Relaxed surfaces of Li4Mn11O24 (C2/m)

Miller indices refer to the conventional cell with roughly a = 9.8 Å, b = 17.1 Å, c = 5.8 Å, beta = 124.4°. A slab's termination, or an adsorbate's site, needn't be the most stable one. Unless it was free, the lattice is the bulk crystal's, which may come from another functional.

A (001) slab (12 Li, 33 Mn and 72 O atoms, net moment 99 μB), relaxed in r2SCAN+U:
117
Lattice="9.8678 0 0 -4.9339 8.5577 0 0 0 28.7939" pbc="T T F"
Li -0.046 5.601 7.374
Li 6.61 0.005 8.111
O 5.719 1.569 8.529
O 0.756 6.962 8.472
O 8.411 0.01 8.552
O 0.88 1.44 8.63
O -1.594 2.854 8.595
O 3.293 2.868 8.598
O 0.825 4.293 8.584
O 5.803 4.308 8.596
O -1.594 5.68 8.595
O 3.314 5.734 8.566
O -4.048 7.128 8.622
O -1.603 8.55 8.601
Mn 6.606 2.807 9.537
Mn 4.155 4.275 9.507
Mn 4.11 7.165 9.536
Mn 1.697 0.004 9.573
Mn 4.201 1.407 9.555
Mn 9.039 1.405 9.557
Mn 1.691 2.843 9.582
Mn -0.788 4.277 9.604
Mn -3.255 5.711 9.582
Mn 1.687 5.757 9.564
Mn -0.746 7.176 9.605
O 4.87 0.008 10.545
O 2.49 1.442 10.523
O 4.973 2.865 10.502
O 2.535 4.308 10.523
O 0.055 5.718 10.544
O 4.956 5.689 10.52
O -2.435 7.136 10.532
O 7.517 1.576 10.606
O 0.019 2.872 10.559
O -2.408 4.272 10.552
O 2.587 6.994 10.6
O -4.906 8.557 10.567
Li 6.597 0.01 11.366
Li -1.599 2.866 11.981
Li 3.368 5.668 11.967
Li 0.113 0 12.617
O -0.817 1.575 13.344
O 4.118 6.979 13.34
O 1.861 0.002 13.403
O 6.678 0.001 13.401
O 1.735 2.841 13.426
O 6.68 2.869 13.43
O -0.749 4.266 13.423
O 4.186 4.29 13.425
O -3.2 5.716 13.425
O 1.748 5.687 13.426
O -0.709 7.126 13.446
O 4.225 1.433 13.45
Mn 5.029 0 14.397
Mn 2.511 1.398 14.376
Mn 7.546 1.396 14.423
Mn 0.094 2.799 14.396
Mn 5.029 2.845 14.4
Mn -2.372 4.279 14.397
Mn 2.562 4.279 14.397
Mn 0.095 5.713 14.394
Mn 5.029 5.759 14.398
Mn -2.422 7.162 14.371
Mn 2.613 7.16 14.418
O 5.832 1.431 15.348
O 0.899 7.124 15.344
O 3.38 -0.001 15.392
O -1.544 2.842 15.369
O 3.376 2.871 15.368
O 0.938 4.268 15.369
O 5.873 4.291 15.371
O -1.557 5.689 15.364
O 3.388 5.716 15.368
O -3.927 6.983 15.45
O 3.263 8.555 15.391
O 1.006 1.579 15.454
Li 0.077 0 16.177
Li 1.756 2.89 16.827
Li -3.145 5.692 16.812
Li -1.474 8.548 17.428
O 0.162 0.001 18.227
O 2.536 1.564 18.194
O 5.069 2.839 18.25
O -2.336 4.286 18.242
O 5.105 5.686 18.234
O -2.393 6.982 18.188
O 0.254 8.55 18.249
O 7.559 1.422 18.262
O 0.168 2.868 18.274
O 2.589 4.25 18.271
O 0.151 5.693 18.292
O 2.634 7.116 18.271
Mn 5.87 1.382 19.189
Mn -1.489 2.847 19.212
Mn 3.437 2.8 19.229
Mn 5.911 4.281 19.19
Mn 3.433 5.715 19.212
Mn -3.916 7.152 19.237
Mn 0.923 7.15 19.239
Mn 3.427 8.553 19.221
Mn 1.013 1.393 19.258
Mn 0.969 4.283 19.286
Mn -1.482 5.751 19.257
O 6.727 0.008 20.193
O -0.696 1.43 20.172
O 1.81 2.824 20.228
O 6.718 2.877 20.199
O -0.68 4.25 20.198
O 4.299 4.265 20.21
O -3.15 5.703 20.199
O 1.831 5.689 20.196
O 4.244 7.118 20.164
O -3.287 8.548 20.242
O 4.367 1.595 20.322
O -0.596 6.989 20.265
Li -1.486 8.553 20.683
Li 5.169 2.956 21.42

A (26-1) slab (20 Li, 55 Mn and 120 O atoms, net moment 165 μB), relaxed in r2SCAN+U:
195
Lattice="10.1797 0 0 -4.5986 16.4674 0 0 0 26.5057" pbc="T T F"
Li 5.88 10.348 7.427
O -0.151 1.436 7.64
O 4.079 4.188 7.631
O -1.086 4.103 7.696
O -1.894 6.874 7.693
O -2.577 9.609 7.653
O 6.68 12.039 7.664
O 1.69 12.376 7.674
O 0.85 15.04 7.697
O 4.667 1.441 7.754
O 3.125 6.828 7.813
O 2.273 9.58 7.839
O 5.728 15.25 7.782
Mn 6.059 0.279 8.28
Li -0.923 14.548 8.295
Mn 0.753 0.13 8.416
Mn 5.246 3.032 8.407
Mn 4.483 5.769 8.418
Mn -1.403 8.492 8.437
Mn 2.861 11.185 8.448
Mn -2.154 11.3 8.411
Mn 2.114 13.95 8.422
Mn 0.16 3.05 8.454
Mn -0.749 5.736 8.455
Mn 3.588 8.512 8.473
Li 5.657 13.414 8.61
O 4.464 10.167 8.675
O 0.08 7.377 9.046
O 5.169 7.482 9.033
O 3.694 12.914 9.019
O -2.227 15.916 9.024
O 6.71 1.944 9.062
O 1.667 1.996 9.113
O 0.839 4.734 9.061
O 5.978 4.709 9.069
O -0.636 10.138 9.073
O -1.374 12.866 9.073
O 2.861 15.649 9.052
Li 3.442 1.125 9.362
Li 1.931 6.49 9.472
O 4.609 2.828 10.134
O 3.876 5.589 10.143
O 3.021 8.151 10.15
O 2.287 11.171 10.143
O 0.271 0.112 10.178
O -0.456 2.842 10.187
O -1.256 5.582 10.233
O -1.974 8.352 10.178
O -2.752 11.07 10.165
O 1.571 13.832 10.172
O 5.341 0.096 10.32
O -3.554 13.828 10.331
Li 5.407 10.446 10.434
Mn -2.052 12.802 10.746
Mn 6.049 1.736 10.823
Mn 1.018 1.791 10.82
Mn 5.339 4.531 10.827
Mn 4.575 7.339 10.805
Mn -1.265 10.018 10.807
Mn 3.053 12.702 10.802
Mn -2.849 15.481 10.766
Mn 2.222 15.508 10.812
Mn 0.233 4.558 10.885
Mn -0.533 7.234 10.884
Li 2.073 9.555 11.133
O 0.945 6.196 11.301
O 2.412 0.708 11.445
O -1.407 14.443 11.435
O 7.492 0.72 11.478
O 6.734 3.416 11.474
O 1.663 3.462 11.481
O 5.982 6.166 11.471
O 0.175 8.926 11.466
O 5.291 8.851 11.495
O -0.634 11.673 11.476
O 4.54 11.853 11.512
O 3.69 14.43 11.479
Li 8.595 2.501 12.048
Li 5.562 13.519 12.045
O -0.494 4.156 12.538
O 0.329 1.593 12.594
O 5.402 1.598 12.648
O 4.669 4.363 12.598
O 3.881 7.085 12.6
O -1.252 7.187 12.559
O -1.927 9.863 12.6
O -2.711 12.596 12.606
O 2.389 12.562 12.587
O -3.489 15.286 12.586
O 1.589 15.296 12.645
O 3.101 9.825 12.776
Li 1.973 6.469 12.968
Mn 4.597 8.793 13.192
Mn -1.274 11.495 13.239
Mn 3.833 11.48 13.19
Mn 1.765 0.525 13.267
Mn 6.838 0.541 13.316
Mn 6.074 3.228 13.313
Mn 1.01 3.318 13.254
Mn 5.335 6.01 13.253
Mn -0.518 8.702 13.252
Mn -2.054 14.244 13.253
Mn 3.036 14.244 13.253
Li -1.481 5.551 13.538
O 7.57 2.195 13.73
O 2.418 2.157 13.906
O 1.743 4.833 13.947
O 6.79 4.935 13.906
O 6.002 7.658 13.907
O 0.163 10.427 13.912
O 5.269 10.422 13.858
O -0.618 13.201 13.92
O 4.483 13.192 13.861
O -1.396 15.891 13.9
O 3.683 15.926 13.919
O 0.985 7.865 13.968
Li 2.075 9.519 14.457
Li 0.51 14.968 14.461
O 6.131 0.167 14.994
O 1.125 0.348 15.029
O 0.316 3.094 15.04
O 5.38 3.169 15.011
O 4.689 5.854 15.034
O -1.172 8.558 15.025
O 3.937 8.605 15.032
O 3.179 11.3 15.027
O 2.382 14.057 15.027
O -1.921 11.312 15.06
O -2.701 14.045 15.071
O -0.454 5.824 15.204
Li 8.598 2.465 15.373
Mn 1.024 4.787 15.622
Mn 0.258 7.462 15.621
Mn 1.757 2.002 15.698
Mn 6.096 4.681 15.701
Mn 5.332 7.489 15.679
Mn -0.526 10.23 15.685
Mn 4.622 10.284 15.683
Mn -1.258 13.007 15.74
Mn 3.85 12.98 15.694
Mn 3.019 15.785 15.704
Mn -2.055 15.686 15.76
Li 5.264 1.574 16.072
O 5.33 11.924 16.186
O -0.553 14.659 16.175
O 3.243 0.95 16.341
O 2.466 3.669 16.328
O 1.747 6.438 16.273
O 0.947 9.179 16.319
O 0.22 11.908 16.327
O 4.501 14.655 16.333
O 8.384 0.849 16.362
O 7.649 3.869 16.356
O 6.795 6.431 16.362
O 6.062 9.192 16.372
Li -1.44 5.53 17.033
Li -2.95 10.895 17.144
O 1.127 1.882 17.433
O -0.347 7.286 17.445
O 4.693 7.311 17.437
O -1.176 10.024 17.392
O 3.961 10.077 17.444
O -2.734 15.622 17.432
O 5.502 4.539 17.473
O 0.411 4.643 17.46
O -1.88 12.572 17.482
O 3.211 12.839 17.453
O 2.378 15.573 17.487
O 6.206 1.853 17.831
Li 0.415 15.074 17.896
Mn 7.083 3.508 18.032
Mn 2.645 0.72 18.094
Mn 7.81 0.836 18.058
Mn 1.894 3.528 18.068
Mn 1.24 6.284 18.05
Mn 6.188 6.251 18.088
Mn 0.331 8.97 18.052
Mn 5.425 8.988 18.099
Mn -0.261 11.89 18.09
Mn 3.959 14.538 18.084
Mn 4.612 11.741 18.225
Li -3.184 13.94 18.21
O 8.398 2.44 18.667
O 7.546 5.193 18.692
O 0.344 13.237 18.723
O 2.385 5.147 18.813
O 1.577 7.917 18.81
O 6.004 10.58 18.752
O 5.223 13.448 18.809
O 4.382 16.112 18.832
O -0.608 16.449 18.842
O 3.068 2.411 18.852
O 6.592 7.832 18.875
O 0.642 10.584 18.866
Li 4.791 1.672 19.078

A (13-1) slab (12 Li, 33 Mn and 72 O atoms, net moment 99 μB), relaxed in r2SCAN+U with the first 39 atoms held:
117
Lattice="8.115 0 0 -3.7686 12.2924 0 0 0 25.7569" pbc="T T F"
O -1.915 8.253 11.236
O 6.114 0.035 11.283
O 4.154 2.048 11.275
O 2.153 4.107 11.257
O 0.198 5.974 11.25
O 4.331 10.288 11.258
Mn 6.038 1.923 11.414
Li 0 3.955 11.397
Mn 4.058 3.977 11.419
Mn 2.05 6.075 11.402
Mn -1.857 10.063 11.425
Li 0.193 12.183 11.43
Mn 4.25 12.162 11.408
O 5.962 3.811 11.544
O -0.193 1.798 11.552
O 3.977 5.851 11.569
O 2.107 7.886 11.592
O -0.005 10.164 11.577
O -1.961 12.031 11.57
Li -0.982 7.051 12.401
O 6.123 2.011 13.331
O 4.138 4.07 13.297
O 2.139 6.088 13.335
O -1.799 10.19 13.315
O 4.347 12.246 13.341
O -0.198 3.747 13.41
Mn 2.05 8.019 13.407
Mn 0.096 10.017 13.422
Mn -0.096 1.898 13.501
Mn 6.065 3.896 13.516
Mn 4.058 5.958 13.461
O 0.198 8.168 13.513
Mn -1.884 12.104 13.461
O 1.799 1.726 13.608
O 5.976 5.827 13.588
O 3.977 7.846 13.626
O 1.992 9.905 13.591
O -0.001 11.962 13.582
Li 0.982 4.865 14.521
O 0.492 2.343 6.718
O 6.32 4.368 6.925
O 2.404 8.35 7.11
Mn 0.112 4.114 7.175
O 4.362 6.253 7.155
O 0.468 9.989 7.228
O 1.948 0.212 7.335
Li 4.114 4.197 7.295
Mn 1.987 1.817 7.436
Mn 6.165 6.058 7.445
Li 0.493 7.972 7.376
O 3.781 2.12 7.462
O 2.02 4.057 7.507
O -0.024 6.045 7.467
O -2.028 7.989 7.486
Mn 4.156 8.063 7.477
O 4.131 9.981 7.52
Mn 2.086 10.179 7.467
O 2.332 11.916 7.497
Li -0.791 11.183 8.252
O 2.107 2.113 9.248
Mn 4.026 1.959 9.299
Mn 2.048 4.059 9.338
O 0.199 4.183 9.349
O -1.818 6.211 9.284
O -0.004 7.957 9.323
O 4.314 8.255 9.287
O 2.307 10.262 9.301
Mn 2.235 12.234 9.319
O 4.158 0.081 9.374
Mn 0.103 6.078 9.415
Mn -1.831 8.11 9.415
Mn 4.26 10.162 9.368
O 5.939 1.812 9.47
O 3.966 3.873 9.483
O 1.988 5.969 9.514
O -1.951 10.041 9.488
O 4.156 12.053 9.526
Li 1.126 9.042 10.466
O 6.025 4.028 15.345
O 0.012 1.773 15.351
O 4.139 6.061 15.361
O 2.155 8.114 15.379
O 0.199 10.138 15.377
Li 4.029 12.116 15.423
O -1.784 12.179 15.392
Mn 1.863 1.866 15.506
Mn 6.063 5.828 15.533
Mn 4.041 7.917 15.512
Mn 2.067 10.023 15.503
O 2.019 11.889 15.475
Mn 0.154 12.072 15.485
O 3.83 1.666 15.593
O 1.964 3.679 15.635
O -0.192 5.966 15.614
O -2.148 7.831 15.644
Li 0.071 7.971 15.57
O 3.988 9.897 15.626
Li 6.963 2.846 16.687
O 2.013 1.869 17.379
Mn 3.971 1.892 17.418
Mn 1.927 3.893 17.419
Mn 0.018 5.855 17.413
O 6.155 6.016 17.4
O 4.166 8.06 17.393
O 2.207 10.138 17.399
O 0.195 12.184 17.375
Mn -1.996 7.937 17.467
Mn 4.112 9.968 17.456
Li -1.939 11.807 17.546
O 0.087 4.03 17.622
O 1.806 5.688 17.558
O -0.23 7.739 17.637
O 4.071 11.789 17.63
Mn 2.159 12.077 17.619
O 5.753 1.641 17.741
O 3.735 3.591 17.811
O -2.229 9.778 17.806

A (13-1) slab (12 Li, 33 Mn and 72 O atoms, net moment 99 μB), relaxed in r2SCAN+U with the first 39 atoms held:
117
Lattice="8.115 0 0 -3.7686 12.2924 0 0 0 25.6714" pbc="T T F"
Li 1.174 9.088 11.236
O -1.915 8.253 12.045
O 6.114 0.035 12.093
O 4.154 2.048 12.085
O 2.153 4.107 12.067
O 0.198 5.974 12.06
O 4.331 10.288 12.068
Mn 6.038 1.923 12.223
Li 0 3.955 12.207
Mn 4.058 3.977 12.229
Mn 2.05 6.075 12.212
Mn -1.857 10.063 12.235
Li 0.193 12.183 12.24
Mn 4.25 12.162 12.218
O -0.193 1.798 12.362
O 5.962 3.811 12.354
O 3.977 5.851 12.379
O 2.107 7.886 12.401
O -0.005 10.164 12.387
O -1.961 12.031 12.38
Li -0.982 7.051 13.211
O 6.123 2.011 14.141
O 4.138 4.07 14.106
O 2.139 6.088 14.145
O -1.799 10.19 14.125
O -0.198 3.747 14.22
Mn 2.05 8.019 14.217
Mn 0.096 10.017 14.232
O 4.347 12.246 14.15
Mn -0.096 1.898 14.31
Mn 6.065 3.896 14.325
Mn 4.058 5.958 14.271
O 0.198 8.168 14.323
Mn -1.884 12.104 14.271
O 1.799 1.726 14.418
O 5.976 5.827 14.398
O 3.977 7.846 14.436
O 1.992 9.905 14.401
O -0.001 11.962 14.392
O 0.488 2.322 7.516
O 6.319 4.356 7.742
Li 4.268 0.229 7.784
O 2.371 8.321 7.937
O 0.476 10.187 7.934
O 2.197 0.256 8.02
Mn 0.085 4.114 7.994
O 4.359 6.231 7.976
Li 4.15 4.207 8.142
Mn 1.999 1.881 8.229
Li 0.398 8.144 8.155
Mn 2.167 10.176 8.238
O 3.859 2.137 8.258
O 2.016 4 8.306
O -0.026 6.039 8.272
Mn 6.157 6.064 8.258
O -2.032 7.98 8.294
Mn 4.126 8.053 8.293
O 4.158 9.974 8.321
O 2.279 12.047 8.305
Li -0.894 11.041 9.057
O 2.121 2.104 10.041
O 4.15 0.105 10.134
Mn 4.047 1.971 10.127
O -1.814 6.205 10.094
O -0.008 7.969 10.125
O 4.308 8.252 10.103
O 2.333 10.287 10.088
Mn 2.245 12.248 10.099
Mn 2.048 4.056 10.158
O 0.202 4.184 10.154
Mn 0.108 6.091 10.216
Mn -1.842 8.106 10.23
Mn 4.256 10.166 10.177
O 5.94 1.836 10.287
O 3.965 3.883 10.296
O 1.994 5.959 10.319
O -1.954 10.029 10.302
O 4.171 12.057 10.33
Li 0.983 4.876 15.291
O 0.019 1.779 16.164
O 6.024 4.017 16.15
O 4.132 6.055 16.168
O 2.146 8.121 16.19
O 0.203 10.129 16.184
O -1.797 12.182 16.17
Mn 1.863 1.886 16.316
Mn 6.062 5.815 16.349
Mn 4.045 7.91 16.332
Mn 2.074 9.99 16.317
Mn 0.08 12.055 16.323
O 3.82 1.645 16.407
O 1.982 3.7 16.42
O -0.196 5.968 16.419
Li 0.018 7.989 16.396
O 2.034 11.914 16.41
Li 4.293 12.093 16.41
O -2.16 7.818 16.484
O 3.989 9.89 16.451
Li 6.994 2.849 17.477
O 2.023 1.947 18.177
Mn 3.94 1.885 18.23
Mn 1.952 3.922 18.21
Mn 0.018 5.851 18.219
O 6.151 5.96 18.208
O 4.124 8.04 18.205
O 2.183 10.134 18.197
Mn 2.155 12.082 18.244
O 0.235 12.188 18.176
Mn -2.033 7.89 18.321
Mn 4.125 9.961 18.293
O 0.115 4.027 18.407
O 1.808 5.718 18.364
O 3.958 11.807 18.393
O 5.783 1.58 18.477
O -0.261 7.716 18.468
O 3.778 3.585 18.614
O -2.271 9.681 18.69

A (26-1) slab (20 Li, 55 Mn and 120 O atoms, net moment 165 μB), relaxed in r2SCAN+U with the first 67 atoms held:
195
Lattice="10.1797 0 0 -4.5986 16.4674 0 0 0 25.9934" pbc="T T F"
O 2.442 0.717 10.938
O 6.771 3.435 10.947
O -1.388 14.426 10.947
O 7.531 0.73 10.959
O 1.678 3.459 10.967
O 5.987 6.171 10.966
O 5.296 8.846 11.016
O 0.173 8.943 10.957
O -0.636 11.666 10.977
O 4.523 11.855 11.03
O 3.705 14.431 10.978
Li 8.647 2.512 11.502
Li 5.581 13.515 11.542
O -0.475 4.172 12.014
O -1.248 7.181 12.028
O 0.343 1.596 12.066
O 5.436 1.601 12.097
O 4.684 4.361 12.067
O 3.875 7.084 12.087
O -1.938 9.856 12.078
O -2.722 12.592 12.097
O 2.371 12.568 12.077
O -3.483 15.297 12.085
O 1.607 15.31 12.106
O 3.082 9.816 12.27
Li 1.945 6.467 12.463
Mn 1.778 0.525 12.747
Mn 1.017 3.327 12.738
Mn 5.335 6.01 12.741
Mn -0.526 8.693 12.743
Mn 4.574 8.785 12.687
Mn -1.287 11.495 12.734
Mn 3.803 11.471 12.694
Mn -2.054 14.244 12.741
Mn 3.036 14.244 12.741
Mn 6.868 0.549 12.787
Mn 6.097 3.235 12.794
Li -1.454 5.553 13.019
O 7.589 2.204 13.211
O 2.43 2.164 13.403
O 6.796 4.936 13.394
O 5.987 7.66 13.414
O 0.148 10.425 13.415
O 5.235 10.419 13.384
O -0.624 13.19 13.396
O 4.466 13.177 13.375
O -1.385 15.895 13.385
O 3.702 15.92 13.404
O 1.739 4.839 13.453
O 0.966 7.849 13.467
Li 0.491 14.973 13.939
Li 2.024 9.508 13.979
O 6.148 0.165 14.451
O 1.127 0.354 14.504
O 0.318 3.077 14.525
O 5.375 3.175 14.465
O 4.684 5.85 14.515
O -1.186 8.561 14.514
O 3.9 8.586 14.534
O -1.95 11.303 14.544
O 3.139 11.291 14.522
O -2.719 14.062 14.534
O 2.368 14.056 14.503
O -0.475 5.81 14.707
Li 8.568 2.46 14.9
Mn 1.017 4.779 15.124
Mn 0.246 7.464 15.131
O -0.088 1.44 7.116
O 4.137 4.215 7.101
O -2.558 9.609 7.148
O 1.733 12.406 7.139
O 4.702 1.458 7.231
O -1.025 4.111 7.162
O -1.847 6.879 7.164
O -3.335 12.265 7.2
O 0.868 15.055 7.185
O 3.222 6.866 7.269
O 2.333 9.597 7.332
O 5.762 15.255 7.282
Mn 6.094 0.291 7.752
Li -0.884 14.534 7.785
Mn 0.799 0.134 7.902
Mn 0.218 3.056 7.929
Mn 5.288 3.052 7.876
Mn -0.695 5.737 7.926
Mn 4.544 5.804 7.887
Mn -1.369 8.478 7.915
Mn -2.172 11.198 7.903
Mn 2.134 13.956 7.901
Mn 3.684 8.568 7.96
Mn 2.904 11.192 7.954
Li 5.564 13.497 8.191
O 4.447 10.216 8.304
O 6.755 1.957 8.529
O 0.885 4.743 8.542
O 0.117 7.387 8.528
O 3.712 12.934 8.534
O 2.896 15.662 8.53
O -2.189 15.915 8.522
O 1.714 2.001 8.601
O 6.029 4.721 8.555
O 5.234 7.501 8.553
O -0.653 10.167 8.552
O -1.374 12.833 8.56
Li 3.499 1.131 8.841
Li 1.99 6.527 8.923
O 4.651 2.839 9.604
O 3.909 5.598 9.605
O 3.052 8.158 9.616
O 2.254 11.202 9.631
O 0.307 0.115 9.66
O -0.419 2.848 9.653
O -1.222 5.587 9.698
O -1.954 8.347 9.651
O -2.769 11.059 9.652
O 1.582 13.857 9.655
O 5.377 0.116 9.79
O -3.537 13.836 9.826
Li 5.409 10.446 9.956
Mn -2.05 12.793 10.238
Mn 1.048 1.795 10.303
Mn 6.096 1.751 10.289
Mn 5.368 4.537 10.297
Mn 4.587 7.341 10.289
Mn -1.268 10.013 10.314
Mn 3.044 12.71 10.299
Mn -2.819 15.487 10.263
Mn 2.252 15.521 10.285
Mn 0.263 4.567 10.361
Mn -0.512 7.238 10.365
Li 2.092 9.563 10.596
O 0.968 6.204 10.782
Mn 1.76 1.999 15.179
Mn 6.089 4.68 15.18
Mn 5.313 7.489 15.16
Mn -0.508 10.197 15.197
Mn 4.583 10.272 15.181
Mn -1.274 12.989 15.226
Mn 3.822 12.969 15.186
Mn -2.054 15.682 15.241
Mn 3.017 15.778 15.18
Li 5.257 1.566 15.528
O 0.932 9.157 15.72
O 5.303 11.907 15.674
O -0.564 14.655 15.651
O 3.25 0.952 15.821
O 2.466 3.669 15.821
O 7.635 3.861 15.833
O 6.799 6.438 15.82
O 6.058 9.187 15.823
O 0.194 11.905 15.838
O 4.487 14.641 15.823
O 8.384 0.838 15.856
O 1.691 6.411 15.854
Li -1.469 5.51 16.406
Li -2.948 10.954 16.475
O 1.135 1.88 16.926
O 0.337 4.551 16.935
O -0.477 7.244 16.925
O -1.235 10.019 16.875
O -2.731 15.633 16.918
O 5.53 4.575 16.983
O 4.727 7.322 17.011
O 4.006 10.056 16.99
O -1.918 12.584 16.952
O 3.211 12.825 16.962
O 2.367 15.569 16.967
O 6.204 1.865 17.296
Li 0.385 15.043 17.386
Mn 7.794 0.818 17.543
Mn 1.886 3.521 17.547
Mn 7.097 3.499 17.517
Mn 2.656 0.724 17.574
Mn 0.997 6.225 17.562
Mn 6.295 6.266 17.569
Mn 5.538 9.035 17.583
Mn -0.309 11.875 17.602
Mn 3.945 14.531 17.572
Mn 0.122 8.934 17.718
Mn 4.642 11.755 17.716
Li -3.166 13.948 17.698
Li 3.243 6.93 18.113
O 8.386 2.426 18.165
O 7.613 5.195 18.163
O 6.082 10.617 18.219
O 0.308 13.245 18.19
O 3.079 2.429 18.332
O 2.334 5.189 18.27
O 6.705 7.857 18.346
O 5.229 13.46 18.296
O 4.359 16.106 18.328
O -0.598 16.458 18.327
O 1.479 7.744 18.398
Li 4.794 1.679 18.548
O 0.436 10.608 18.526

A (15-1) slab (16 Li, 44 Mn and 96 O atoms, net moment 132 μB), relaxed in r2SCAN+U with the first 59 atoms held:
156
Lattice="8.115 0 0 -3.5759 17.0158 0 0 0 26.3719" pbc="T T F"
O -0.005 7.255 11.125
O 4.331 7.596 11.092
O 2.538 16.095 11.125
Li 0.385 15.92 11.234
Mn 4.443 15.904 11.207
Mn 6.258 7.374 11.263
O -1.768 15.739 11.333
O 4.154 1.036 11.602
O 2.332 9.546 11.615
Mn 6.038 0.881 11.707
Mn 4.25 9.389 11.707
O 7.922 0.726 11.811
O 6.168 9.232 11.798
O 2.153 3.038 12.081
Li 0 2.857 12.179
Mn 4.058 2.873 12.206
Mn 2.242 11.403 12.15
O 5.962 2.682 12.288
O 4.169 11.182 12.321
O 0.39 11.522 12.289
O 0.198 4.852 12.523
Li 1.174 8.073 12.472
Mn 0.289 13.338 12.646
O -1.606 13.532 12.583
Mn 2.05 4.914 12.695
O 3.977 4.656 12.803
O 2.184 13.188 12.783
O 6.2 7.067 13.057
O 4.54 15.521 13.103
Mn -1.692 15.354 13.186
O 2.107 6.625 13.315
O 0.192 15.187 13.269
O 6.123 0.504 13.589
O 4.331 9.037 13.569
Mn 8.019 0.354 13.726
Mn 6.258 8.779 13.677
O 1.799 0.161 13.789
O -0.005 8.841 13.849
Li -0.982 5.62 13.9
O -0.198 2.171 14.083
O 4.138 2.511 14.051
O 2.346 11.01 14.084
Mn 6.065 2.29 14.222
Li 0.193 10.835 14.192
Mn 4.25 10.82 14.166
O -1.961 10.654 14.291
O 2.139 4.461 14.574
O 0.386 12.967 14.561
Mn 4.058 4.304 14.665
Mn 2.27 12.812 14.665
O 5.976 4.147 14.757
O 4.153 12.657 14.77
O -1.615 14.969 15.039
Mn 2.05 6.318 15.109
Li 4.346 14.789 15.138
O 0.198 6.437 15.247
O 2.193 14.613 15.247
Mn 0.289 14.804 15.165
O 3.977 6.097 15.28
O 0.503 2.449 7.238
O 1.962 0.237 7.317
O -1.486 10.834 7.609
Mn 2.003 1.783 7.811
O 3.811 2.044 7.918
O 6.346 4.359 7.927
O 2.079 10.513 7.893
Mn 0.344 10.8 7.979
O 4.536 12.803 8.028
Mn 0.119 4.063 8.116
O 0.108 12.521 8.249
Li 4.125 4.132 8.261
Mn -1.771 12.416 8.341
Li -0.867 15.87 8.319
O 2.038 3.892 8.424
O 4.389 6.137 8.589
O 2.527 14.675 8.668
Mn 6.182 5.887 8.841
Mn 4.351 14.342 8.834
O 0 5.852 8.874
O -1.83 14.333 8.875
O 2.424 8.142 9.1
O 6.124 7.732 9.346
Li 0.527 7.779 9.311
Mn 4.178 7.84 9.306
Mn 2.41 16.37 9.307
O 0.591 16.598 9.265
O 4.311 16.249 9.36
O 0.391 9.885 9.512
Li 1.429 13.196 9.504
O 2.123 1.591 9.636
Mn 4.049 1.446 9.659
Mn 2.301 9.961 9.65
O 5.943 1.22 9.808
O 4.193 9.709 9.835
O -1.793 12.145 10.121
Mn 2.05 3.464 10.208
O 0.208 3.58 10.24
O 3.976 3.242 10.304
O 2.293 11.711 10.368
O 6.299 5.564 10.659
Mn -1.665 13.86 10.726
O 4.479 14.106 10.654
O 1.995 5.266 10.839
Mn 0.104 5.416 10.765
Li -0.781 10.657 10.932
O 0.173 13.935 10.881
Li 0.994 3.01 15.403
O 6.308 8.429 15.538
O 4.549 16.793 15.487
Mn 0.071 8.225 15.588
O 1.981 8.144 15.681
O 0.233 16.617 15.719
Mn -1.718 16.854 15.655
O 6.017 1.955 16.007
Mn -1.906 10.237 16.149
O 4.35 10.43 16.069
O 1.972 1.57 16.204
O 0.012 10.106 16.214
O 4.158 3.973 16.533
Mn 6.048 3.659 16.602
O 2.382 12.421 16.571
O -1.915 12.094 16.725
Mn 4.237 12.284 16.701
O -0.19 3.783 16.763
Li 6.937 0.49 17.029
O 0.356 14.484 17.029
O 2.157 5.99 17.061
Mn 4.053 5.827 17.204
O 4.179 14.065 17.166
O 5.987 5.546 17.28
Li 0.02 5.771 17.273
Mn 2.277 14.283 17.273
O 0.2 7.893 17.502
Mn 2.138 7.853 17.484
O -1.593 16.435 17.501
Mn 0.386 16.39 17.543
O 3.894 7.665 17.676
O 2.148 16.073 17.827
O -1.792 9.81 17.945
Mn 1.961 1.351 17.989
Li 4.085 9.659 18.037
Mn 0.127 9.753 18.015
Li -2.401 14.793 17.965
O 0.113 1.384 18.214
O 1.951 9.497 18.241
O 3.749 0.958 18.309
O 6.135 3.219 18.448
Mn 0.034 3.19 18.466
O 4.531 11.62 18.461
Mn -1.816 11.911 18.539
O 1.813 3.056 18.569
O -0.158 11.296 18.887
Mn 5.97 4.927 18.992
O 4.294 5.437 19.037
O -1.73 13.414 19.109
O -0.354 4.883 19.253
